Relaxed surfaces of HgPbS (P21/m)

Miller indices refer to the conventional cell with roughly a = 6.5 Å, b = 4.0 Å, c = 7.3 Å, beta = 112.0°. A slab's termination, or an adsorbate's site, needn't be the most stable one. Unless it was free, the lattice is the bulk crystal's, which may come from another functional.

A (100) slab (6 Hg, 6 Pb and 6 S atoms), relaxed in r2SCAN+rVV10 with the first 8 atoms held:
18
Lattice="4.1294 0 0 0 7.1842 0 0 0 31.0858" pbc="T T F"
Pb 3.097 1.836 12.255
Hg 3.097 5.128 13.02
Hg 1.032 7.142 14.234
Pb 1.032 3.251 14.999
S 3.097 2.183 16.462
S 1.032 5.446 16.602
Pb 3.097 4.379 18.066
Hg 3.097 0.487 18.83
Hg 3.097 2.755 7.629
Hg 1.032 4.792 8.5
Pb 1.032 0.641 9.152
S 3.097 6.82 10.643
S 1.032 2.863 10.786
Hg 1.032 2.498 20.001
Pb 1.032 5.728 20.854
S 1.032 0.85 22.374
S 3.097 4.808 22.384
Pb 3.097 7.045 23.818
